Relaxed structures from a DFT study of interstitial Na at the coherent twin boundary on (111) in GaAs (F-43m); a rotation twin

They can include metastable forms, forms that only their symmetry keeps from distorting, and reference structures, such as a clean host or a free molecule. Many lattices were held, and may come from another functional. Learned potentials proposed many of the starting structures, and made any amorphous part.

A periodic cell with the fault and a point defect at one site (120 As, 120 Ga and 1 Na atoms, charge +1), relaxed in r2SCAN:
241
Lattice="12.0318 -6.9465 0 0 13.8931 0 0 0 32.7749" pbc="T T T"
Ga 12.026 0.034 -0.003
Ga 10.065 3.468 -0.003
Ga 8.037 6.981 -0.003
Ga 6.043 10.395 -0.003
Na 4.023 2.322 0.808
As 6.018 -3.476 2.448
As 10.025 -3.47 2.447
As 0 0.001 2.447
As 8.027 0 2.447
As 12.03 0.004 2.448
As 10.034 3.477 2.448
As 4.013 6.95 2.446
As 8.029 6.952 2.448
As 2.008 10.417 2.447
As 4.014 -0.02 2.458
As 1.99 3.486 2.458
As 6.04 3.488 2.459
Ga 8.024 -4.629 3.275
Ga 12.02 -4.636 3.276
Ga 6.033 -1.165 3.276
Ga 10.03 -1.157 3.274
Ga 8.04 2.311 3.276
Ga 2.007 5.807 3.276
Ga 6.021 5.808 3.276
Ga 10.029 5.791 3.274
Ga 0.004 9.264 3.275
Ga 4.013 9.264 3.273
Ga 1.994 12.728 3.276
Ga 4.015 2.317 3.453
As 8.022 -4.63 5.723
As 12.027 -4.629 5.725
As 6.018 -1.162 5.725
As 10.027 -1.158 5.723
As 8.028 2.318 5.725
As 2.002 5.793 5.725
As 6.021 5.793 5.725
As 10.028 5.789 5.723
As 0.001 9.263 5.723
As 4.011 9.263 5.722
As 2.005 12.731 5.725
As 4.012 2.317 5.84
Ga 4.012 -2.317 6.554
Ga 8.026 -2.318 6.553
Ga 12.03 -2.314 6.554
Ga 1.976 1.141 6.574
Ga 6.049 1.141 6.575
Ga 10.032 1.157 6.552
Ga 8.025 4.633 6.555
Ga 12.03 4.629 6.553
Ga 4.012 4.669 6.575
Ga 2.006 8.109 6.552
Ga 6.018 8.11 6.552
Ga 10.024 8.103 6.553
As 4.01 -2.315 9.016
As 8.021 -2.317 9.016
As 1.998 1.154 9.031
As 6.022 1.154 9.031
As 10.027 1.156 9.015
As -0.001 4.63 9.017
As 4.01 4.638 9.031
As 8.021 4.63 9.017
As 12.03 4.63 9.016
As 2.004 8.105 9.015
As 6.015 8.105 9.015
As 10.024 8.103 9.015
Ga 12.024 -4.63 9.843
Ga 6.016 -1.164 9.843
Ga 10.025 -1.158 9.837
Ga 4.009 2.315 9.837
Ga 8.026 2.316 9.842
Ga 2 5.793 9.842
Ga 6.019 5.793 9.842
Ga 10.026 5.788 9.837
Ga -0.001 9.261 9.837
Ga 4.009 9.262 9.837
Ga 8.02 9.261 9.837
Ga 2.003 12.729 9.842
As 8.019 -4.631 12.286
As 12.028 -4.631 12.29
As 6.015 -1.16 12.29
As 10.025 -1.158 12.286
As 4.009 2.316 12.286
As 8.022 2.316 12.29
As 12.03 2.315 12.286
As 2.002 5.79 12.289
As 6.016 5.79 12.289
As 10.025 5.789 12.286
As 4.009 9.262 12.286
As 2.003 12.733 12.29
Ga 10.023 -3.473 13.104
Ga 4.009 -0.001 13.103
Ga 8.02 -0.001 13.103
Ga 12.028 0 13.105
Ga 2.003 3.473 13.102
Ga 6.015 3.473 13.103
Ga 10.026 3.474 13.104
Ga 4.009 6.947 13.103
Ga 8.021 6.947 13.104
Ga 12.029 6.946 13.104
Ga 2.003 10.418 13.104
Ga 6.014 10.418 13.105
As 10.024 -3.474 15.556
As 4.009 0 15.555
As 8.02 -0.001 15.555
As 12.03 0 15.556
As 2.004 3.473 15.555
As 6.014 3.473 15.555
As 10.026 3.473 15.556
As 4.009 6.946 15.555
As 8.02 6.946 15.556
As 12.03 6.946 15.556
As 2.004 10.419 15.556
As 6.014 10.419 15.556
Ga 8.019 -2.316 16.371
Ga 12.03 -2.316 16.369
Ga 2.003 1.157 16.37
Ga 6.014 1.157 16.37
Ga 10.024 1.157 16.371
Ga 4.009 4.63 16.369
Ga 8.02 4.631 16.369
Ga 12.03 4.63 16.371
Ga 2.003 8.103 16.371
Ga 6.014 8.103 16.371
Ga 10.025 8.104 16.371
Ga 4.009 11.577 16.369
As 10.026 -5.789 18.825
As 4.01 -2.316 18.823
As 8.021 -2.316 18.825
As 2.005 1.157 18.824
As 6.015 1.157 18.824
As 10.026 1.157 18.825
As -0.001 4.63 18.823
As 4.01 4.63 18.824
As 8.021 4.63 18.823
As 2.005 8.103 18.824
As 6.016 8.103 18.824
As 0 11.577 18.825
Ga 8.02 -4.632 19.637
Ga 2.005 -1.159 19.636
Ga 6.014 -1.159 19.636
Ga 10.026 -1.159 19.637
Ga -0.001 2.315 19.636
Ga 4.01 2.315 19.637
Ga 8.02 2.315 19.637
Ga 2.004 5.787 19.636
Ga 6.015 5.787 19.636
Ga 10.026 5.788 19.637
Ga -0.001 9.261 19.637
Ga 4.01 9.261 19.637
As 8.022 -4.632 22.091
As 2.007 -1.159 22.091
As 6.016 -1.159 22.091
As 10.027 -1.159 22.092
As 0.001 2.316 22.091
As 4.011 2.315 22.092
As 8.022 2.315 22.091
As 2.005 5.787 22.091
As 6.017 5.787 22.091
As 10.027 5.788 22.092
As 0.001 9.261 22.091
As 4.011 9.261 22.091
Ga 6.017 -3.475 22.908
Ga 10.027 -3.474 22.91
Ga 0.002 0 22.905
Ga 4.011 -0.001 22.909
Ga 8.021 -0.001 22.905
Ga 2.006 3.472 22.909
Ga 6.016 3.472 22.908
Ga 10.027 3.472 22.909
Ga 0 6.946 22.909
Ga 4.011 6.944 22.904
Ga 8.021 6.946 22.909
Ga 2.006 10.418 22.909
As 6.018 -3.475 25.381
As 10.028 -3.473 25.381
As 0.006 0.001 25.376
As 4.013 -0.001 25.381
As 8.02 0.001 25.376
As 2.008 3.473 25.381
As 6.019 3.473 25.381
As 10.03 3.474 25.381
As 0.001 6.947 25.381
As 4.013 6.943 25.375
As 8.025 6.947 25.381
As 2.008 10.418 25.381
Ga 8.024 -4.631 26.195
Ga 2.008 -1.158 26.191
Ga 6.019 -1.159 26.191
Ga 10.025 -1.155 26.187
Ga 0.003 2.315 26.192
Ga 4.014 2.316 26.193
Ga 8.025 2.316 26.191
Ga 2.008 5.789 26.191
Ga 6.019 5.789 26.191
Ga 10.035 5.792 26.187
Ga 0.003 9.262 26.195
Ga 4.014 9.256 26.187
As 10.017 -1.15 28.644
As 10.043 5.797 28.644
As 4.014 9.248 28.644
As 8.025 -4.631 28.655
As 2.006 -1.158 28.651
As 6.022 -1.159 28.651
As 0.001 2.314 28.651
As 4.014 2.317 28.653
As 8.028 2.315 28.651
As 2.008 5.792 28.651
As 6.02 5.792 28.651
As 0.003 9.263 28.655
Ga 12.024 -2.309 29.43
Ga 8.037 4.638 29.429
Ga 4.014 11.566 29.43
Ga 10.028 -5.785 29.471
Ga 8.023 -2.318 29.471
Ga 2.009 1.158 29.458
Ga 6.021 1.158 29.457
Ga 10.033 1.161 29.471
Ga 4.015 4.633 29.458
Ga 2.005 8.105 29.471
Ga 6.023 8.106 29.471
Ga 0.006 11.575 29.471
As 10.038 -5.779 31.932
As 8.014 -2.312 31.932
As 11.94 -2.258 31.893
As 1.995 1.151 31.922
As 6.037 1.151 31.921
As 10.023 1.168 31.932
As 4.016 4.651 31.922
As 8.125 4.689 31.891
As 2.005 8.096 31.931
As 6.024 8.095 31.931
As 4.015 11.469 31.893
As 0.016 11.582 31.932
Ga 4.016 -0.173 32.699
Ga 1.859 3.562 32.699
Ga 6.176 3.564 32.698
Ga 9.998 -3.478 32.771
Ga 8.036 -0.005 32.769
Ga 12.027 6.943 32.769
Ga 4.014 6.96 32.768
Ga 1.988 10.397 32.771

A periodic cell with the fault and a point defect at one site (120 As, 120 Ga and 1 Na atoms, charge +1), relaxed in r2SCAN:
241
Lattice="12.0318 -6.9465 0 0 13.8931 0 0 0 32.7749" pbc="T T T"
As 6.018 -3.475 2.432
As 10.029 -3.478 2.432
As 0 0 2.432
As 4.014 0 2.432
As 8.011 0.005 2.422
As 2.008 3.472 2.433
As 6.018 3.469 2.432
As 10.029 3.471 2.433
As 0.004 6.945 2.432
As 4.01 6.946 2.432
As 8.035 6.952 2.422
As 2.007 10.405 2.422
Ga 8.023 -4.63 3.247
Ga 6.016 -1.162 3.247
Ga 10.019 -1.153 3.209
Ga 0.006 2.316 3.247
Ga 4.01 2.316 3.247
Ga 8.025 2.317 3.247
Ga 2.008 5.784 3.247
Ga 6.029 5.793 3.209
Ga 10.031 5.785 3.247
Ga 0 9.26 3.247
Ga 4.016 9.26 3.247
Ga 2.008 12.722 3.209
As 8.033 -4.624 5.707
As 6.006 -1.156 5.707
As 9.949 -1.113 5.669
As 0.003 2.315 5.715
As 4.013 2.314 5.716
As 8.015 2.322 5.707
As 2.008 5.786 5.715
As 6.099 5.833 5.669
As 10.041 5.79 5.707
As 0 9.248 5.707
As 4.016 9.248 5.707
As 2.008 12.641 5.669
Ga 10.029 -5.791 6.543
Ga 7.996 -2.319 6.543
Ga 11.904 -2.241 6.487
Ga 2.008 1.006 6.487
Ga 6.021 1.155 6.543
Ga 10.018 1.181 6.543
Ga 8.052 4.627 6.543
Ga 12.019 4.606 6.543
Ga 4.144 4.705 6.486
Ga 2.008 8.104 6.543
Ga 6.031 8.128 6.543
Ga 4.029 11.552 6.543
Na 2.008 3.472 7.682
As 8.012 -2.317 9.01
As 11.973 -2.281 9.028
As 2.008 1.086 9.028
As 6.029 1.15 9.01
As 10.023 1.167 9.01
As 8.035 4.629 9.01
As 12.027 4.62 9.01
As 4.075 4.665 9.028
As 2.007 8.116 9.009
As 6.023 8.114 9.01
As 10.018 8.097 9.009
As 4.019 11.567 9.01
Ga 8.024 -4.627 9.845
Ga 6.013 -1.161 9.845
Ga 8.022 2.32 9.845
Ga 12.03 2.311 9.845
Ga 10.033 5.786 9.845
Ga 4.016 9.257 9.845
Ga 12.006 -4.648 9.852
Ga 9.969 -1.125 9.868
Ga 4.039 2.299 9.853
Ga 2.007 5.819 9.853
Ga 6.076 5.822 9.868
Ga 2.007 12.666 9.867
As 8.022 -4.631 12.292
As 6.017 -1.159 12.292
As 10.021 -1.154 12.306
As 0.001 2.316 12.294
As 4.012 2.316 12.295
As 8.024 2.316 12.292
As 2.007 5.789 12.295
As 6.024 5.793 12.306
As 10.028 5.788 12.292
As 0 9.263 12.292
As 4.013 9.263 12.292
As 2.007 12.728 12.306
Ga 6.017 -3.473 13.116
Ga 10.023 -3.474 13.115
Ga 4.015 -0.003 13.115
Ga 8.015 0.004 13.122
Ga 2.006 3.474 13.112
Ga 6.021 3.473 13.115
Ga 10.027 3.474 13.116
Ga 12.03 6.944 13.114
Ga -0.001 6.951 13.115
Ga 4.013 6.951 13.115
Ga 8.029 6.951 13.123
Ga 2.006 10.412 13.122
As 6.016 -3.471 15.565
As 10.026 -3.472 15.564
As 0 0.002 15.564
As 4.01 0.002 15.564
As 8.018 0.003 15.569
As 2.005 3.475 15.562
As 6.015 3.475 15.564
As 10.026 3.475 15.565
As 0 6.948 15.564
As 4.01 6.948 15.564
As 8.023 6.95 15.569
As 2.005 10.419 15.569
Ga 10.027 -5.786 16.387
Ga 4.01 -2.314 16.385
Ga 8.02 -2.314 16.385
Ga 2.004 1.159 16.383
Ga 6.013 1.161 16.387
Ga 10.026 1.16 16.385
Ga -0.001 4.633 16.383
Ga 4.01 4.633 16.383
Ga 8.021 4.633 16.385
Ga 2.004 8.104 16.387
Ga 6.015 8.107 16.385
Ga -0.001 11.579 16.384
As 10.025 -5.786 18.837
As 4.009 -2.313 18.835
As 8.019 -2.313 18.835
As 12.03 -2.314 18.834
As 2.003 1.16 18.834
As 6.013 1.161 18.837
As 10.024 1.16 18.835
As 4.008 4.633 18.834
As 8.019 4.633 18.835
As 12.029 4.633 18.835
As 2.003 8.106 18.837
As 6.014 8.107 18.835
Ga 8.018 -4.629 19.653
Ga 12.03 -4.629 19.653
Ga 2.002 -1.155 19.652
Ga 6.013 -1.156 19.653
Ga 10.024 -1.156 19.652
Ga 4.008 2.318 19.653
Ga 8.018 2.318 19.653
Ga 12.029 2.317 19.653
Ga 2.002 5.79 19.653
Ga 6.013 5.791 19.652
Ga 10.024 5.791 19.653
Ga 4.008 9.264 19.653
As 8.018 -4.629 22.104
As 12.029 -4.629 22.104
As 2.002 -1.156 22.103
As 6.013 -1.156 22.104
As 10.023 -1.156 22.103
As 4.008 2.318 22.104
As 8.018 2.318 22.104
As 12.029 2.317 22.104
As 2.002 5.791 22.103
As 6.013 5.791 22.103
As 10.024 5.791 22.104
As 4.008 9.264 22.104
Ga 12.029 -6.945 22.925
Ga 6.013 -3.471 22.925
Ga 10.023 -3.472 22.925
Ga 4.007 0.002 22.925
Ga 8.018 0.002 22.925
Ga 12.028 0.001 22.925
Ga 2.002 3.475 22.924
Ga 6.012 3.475 22.925
Ga 10.023 3.475 22.925
Ga 4.007 6.948 22.925
Ga 8.018 6.948 22.925
Ga 2.002 10.422 22.925
As 12.03 -6.945 25.393
As 6.014 -3.472 25.393
As 10.024 -3.472 25.393
As 4.008 0.001 25.393
As 8.019 0.001 25.393
As 12.029 0.001 25.393
As 2.003 3.475 25.391
As 6.014 3.475 25.393
As 10.024 3.474 25.393
As 4.009 6.948 25.393
As 8.019 6.948 25.393
As 2.003 10.421 25.393
Ga 8.019 -4.629 26.209
Ga 2.003 -1.156 26.209
Ga 6.014 -1.157 26.209
Ga 10.025 -1.156 26.209
Ga -0.001 2.317 26.207
Ga 4.008 2.317 26.207
Ga 8.02 2.317 26.209
Ga 12.03 2.317 26.208
Ga 2.004 5.79 26.207
Ga 6.014 5.79 26.209
Ga 10.025 5.79 26.209
Ga 4.009 9.264 26.209
As 8.02 -4.631 28.663
As 2.004 -1.157 28.664
As 6.015 -1.158 28.663
As 10.025 -1.157 28.664
As 0 2.317 28.661
As 4.009 2.316 28.661
As 8.021 2.316 28.664
As 2.005 5.788 28.662
As 6.015 5.789 28.664
As 10.025 5.789 28.663
As -0.001 9.263 28.663
As 4.01 9.263 28.663
Ga 10.028 -5.788 29.471
Ga 4.011 -2.315 29.476
Ga 8.021 -2.316 29.476
Ga 2.005 1.158 29.475
Ga 6.014 1.159 29.471
Ga 10.027 1.158 29.476
Ga 0 4.632 29.475
Ga 4.01 4.631 29.475
Ga 8.021 4.631 29.476
Ga 2.005 8.103 29.471
Ga 6.015 8.105 29.476
Ga -0.001 11.579 29.476
As 10.03 -5.788 31.929
As 4.012 -2.316 31.935
As 8.022 -2.317 31.935
As 2.006 1.158 31.934
As 6.014 1.158 31.929
As 10.028 1.157 31.935
As 0.001 4.63 31.934
As 4.012 4.63 31.934
As 8.022 4.63 31.935
As 2.006 8.101 31.929
As 6.017 8.103 31.935
As 0.001 11.577 31.935
Ga 6.017 -3.474 32.746
Ga 10.029 -3.475 32.745
Ga 0.001 0.001 32.744
Ga 4.012 0.001 32.745
Ga 8.018 0.002 32.738
Ga 2.007 3.473 32.744
Ga 6.016 3.471 32.744
Ga 10.028 3.473 32.747
Ga 0.003 6.945 32.744
Ga 4.011 6.945 32.745
Ga 8.027 6.948 32.738
Ga 2.007 10.414 32.738

A periodic cell with the fault and a point defect at one site (120 As, 120 Ga and 1 Na atoms, charge +1), relaxed in r2SCAN:
241
Lattice="12.0318 -6.9465 0 0 13.8931 0 0 0 32.7749" pbc="T T T"
As 6.017 -3.467 2.432
As 10.014 -3.461 2.422
As 0 0.003 2.432
As 4.01 0.005 2.433
As 8.02 0.002 2.433
As 2.007 3.479 2.433
As 6.013 3.479 2.432
As 10.038 3.485 2.422
As 4.01 6.938 2.422
As -0.001 6.952 2.432
As 8.021 6.952 2.433
As 2.003 10.426 2.433
Ga 8.019 -4.628 3.248
Ga 12.021 -4.62 3.209
Ga 2.008 -1.151 3.247
Ga 6.012 -1.151 3.247
Ga 10.027 -1.15 3.247
Ga 4.011 2.317 3.248
Ga 8.031 2.327 3.209
Ga 2.002 5.794 3.248
Ga 6.019 5.794 3.248
Ga 10.026 5.797 3.248
Ga 0.002 9.265 3.247
Ga 4.011 9.255 3.21
As 8.009 -4.623 5.708
As 11.951 -4.579 5.669
As 2.006 -1.152 5.716
As 6.015 -1.153 5.716
As 10.017 -1.144 5.707
As 4.011 2.319 5.717
As 8.101 2.367 5.669
As 2.002 5.781 5.707
As 6.018 5.781 5.707
As 10.035 5.802 5.707
As 4.01 9.174 5.67
As 0.012 9.271 5.707
Ga 8.023 -2.312 6.544
Ga 12.019 -2.285 6.544
Ga 1.876 1.238 6.486
Ga 6.146 1.237 6.486
Ga 10.055 1.161 6.543
Ga 4.011 4.638 6.544
Ga 12.03 4.635 6.544
Ga 8.033 4.661 6.544
Ga 1.99 8.086 6.544
Ga 6.032 8.086 6.544
Ga 9.999 8.107 6.544
Ga 4.011 11.432 6.488
Na 4.009 0.004 7.684
As 8.032 -2.317 9.01
As 12.026 -2.3 9.01
As 1.944 1.199 9.027
As 6.077 1.198 9.027
As 10.038 1.162 9.01
As 4.01 4.649 9.01
As 8.026 4.647 9.01
As 12.02 4.63 9.01
As 1.998 8.099 9.01
As 6.022 8.099 9.01
As 10.014 8.108 9.01
As 4.01 11.511 9.028
Ga 8.016 -4.628 9.846
Ga 10.025 -1.148 9.845
Ga 2.001 5.79 9.845
Ga 6.019 5.79 9.845
Ga 10.027 5.798 9.845
Ga 0.004 9.265 9.845
Ga 11.972 -4.592 9.867
Ga 6.042 -1.169 9.853
Ga 4.01 2.351 9.852
Ga 8.079 2.354 9.867
Ga 4.01 9.198 9.868
Ga 1.978 12.725 9.853
As 8.021 -4.627 12.293
As 12.025 -4.621 12.306
As 2.005 -1.152 12.295
As 6.016 -1.152 12.295
As 10.027 -1.151 12.292
As 4.01 2.322 12.294
As 8.027 2.325 12.306
As 2.004 5.795 12.292
As 6.017 5.795 12.292
As 10.026 5.795 12.292
As 0 9.267 12.292
As 4.01 9.26 12.306
Ga 12.027 -6.942 13.114
Ga 6.018 -3.471 13.115
Ga 10.019 -3.464 13.122
Ga 4.01 0.006 13.113
Ga 8.025 0.005 13.115
Ga 2.004 3.483 13.115
Ga 6.017 3.483 13.114
Ga 10.033 3.483 13.121
Ga 4.01 6.944 13.121
Ga -0.001 6.952 13.115
Ga 8.021 6.952 13.116
Ga 2.002 10.422 13.115
As 6.016 -3.467 15.564
As 10.024 -3.466 15.569
As 0.001 0.006 15.564
As 4.011 0.006 15.562
As 8.021 0.006 15.564
As 2.006 3.479 15.564
As 6.016 3.479 15.563
As 10.029 3.481 15.568
As 0 6.952 15.564
As 4.011 6.95 15.568
As 8.022 6.952 15.565
As 2.006 10.426 15.564
Ga 10.026 -5.783 16.384
Ga 4.011 -2.31 16.383
Ga 8.019 -2.309 16.386
Ga 2.005 1.163 16.383
Ga 6.016 1.164 16.382
Ga 10.027 1.164 16.384
Ga 0 4.637 16.384
Ga 4.011 4.635 16.386
Ga 8.021 4.637 16.384
Ga 2.005 8.11 16.384
Ga 6.016 8.11 16.384
Ga 0.002 11.584 16.386
As 10.027 -5.784 18.835
As 4.011 -2.31 18.834
As 8.021 -2.31 18.836
As 2.006 1.163 18.834
As 6.016 1.163 18.834
As 10.027 1.163 18.835
As 0.001 4.636 18.835
As 4.011 4.636 18.836
As 8.021 4.636 18.834
As 2.006 8.11 18.835
As 6.017 8.11 18.835
As 0.001 11.583 18.836
Ga 8.022 -4.626 19.652
Ga 2.006 -1.152 19.652
Ga 6.016 -1.153 19.652
Ga 10.028 -1.153 19.652
Ga 0.001 2.32 19.652
Ga 4.011 2.32 19.652
Ga 8.021 2.32 19.651
Ga 2.006 5.794 19.652
Ga 6.016 5.794 19.652
Ga 10.027 5.794 19.652
Ga 0 9.267 19.652
Ga 4.011 9.268 19.651
As 8.022 -4.626 22.103
As 2.006 -1.152 22.103
As 6.016 -1.153 22.103
As 10.027 -1.153 22.103
As 0.001 2.32 22.103
As 4.011 2.32 22.103
As 8.021 2.321 22.103
As 2.006 5.794 22.103
As 6.016 5.794 22.103
As 10.027 5.794 22.103
As 0.001 9.267 22.103
As 4.011 9.268 22.103
Ga 6.016 -3.469 22.925
Ga 10.027 -3.468 22.924
Ga 0 0.005 22.925
Ga 4.011 0.005 22.924
Ga 8.021 0.005 22.924
Ga 2.005 3.478 22.924
Ga 6.016 3.478 22.925
Ga 10.026 3.478 22.924
Ga 0 6.951 22.924
Ga 4.011 6.952 22.924
Ga 8.021 6.952 22.924
Ga 2.005 10.425 22.924
As 6.016 -3.468 25.392
As 10.027 -3.468 25.392
As 0 0.005 25.392
As 4.011 0.005 25.391
As 8.021 0.005 25.392
As 2.005 3.479 25.392
As 6.016 3.478 25.392
As 10.026 3.479 25.392
As 0 6.952 25.392
As 4.011 6.952 25.392
As 8.021 6.952 25.392
As 2.005 10.425 25.392
Ga 8.022 -4.626 26.208
Ga 2.006 -1.152 26.207
Ga 6.016 -1.152 26.207
Ga 10.027 -1.152 26.208
Ga 0 2.321 26.208
Ga 4.011 2.32 26.207
Ga 8.022 2.321 26.208
Ga 2.006 5.795 26.208
Ga 6.017 5.794 26.208
Ga 10.027 5.794 26.208
Ga 0 9.267 26.208
Ga 4.011 9.268 26.208
As 8.021 -4.626 28.663
As 2.006 -1.152 28.661
As 6.015 -1.152 28.661
As 10.027 -1.152 28.663
As 0 2.321 28.664
As 4.01 2.32 28.661
As 8.021 2.321 28.664
As 2.005 5.795 28.663
As 6.016 5.794 28.663
As 10.026 5.794 28.663
As 0 9.267 28.663
As 4.01 9.267 28.663
Ga 10.027 -5.784 29.476
Ga 4.011 -2.31 29.475
Ga 8.02 -2.309 29.471
Ga 2.005 1.163 29.475
Ga 6.016 1.164 29.474
Ga 10.027 1.163 29.476
Ga 0.001 4.637 29.476
Ga 4.011 4.635 29.471
Ga 8.021 4.637 29.476
Ga 2.005 8.11 29.476
Ga 6.016 8.111 29.475
Ga 0.001 11.584 29.471
As 10.026 -5.783 31.935
As 4.01 -2.31 31.934
As 8.018 -2.308 31.928
As 2.005 1.163 31.934
As 6.015 1.163 31.934
As 10.026 1.163 31.935
As 0 4.636 31.935
As 4.01 4.633 31.928
As 8.021 4.637 31.935
As 2.005 8.11 31.935
As 6.016 8.11 31.934
As 0.003 11.585 31.928
Ga 6.016 -3.466 32.745
Ga 10.022 -3.465 32.738
Ga 0.001 0.005 32.745
Ga 4.011 0.006 32.745
Ga 8.02 0.005 32.745
Ga 2.007 3.479 32.746
Ga 6.014 3.479 32.745
Ga 10.031 3.482 32.739
Ga 4.011 6.947 32.738
Ga 0 6.952 32.746
Ga 8.021 6.952 32.747
Ga 2.005 10.427 32.745
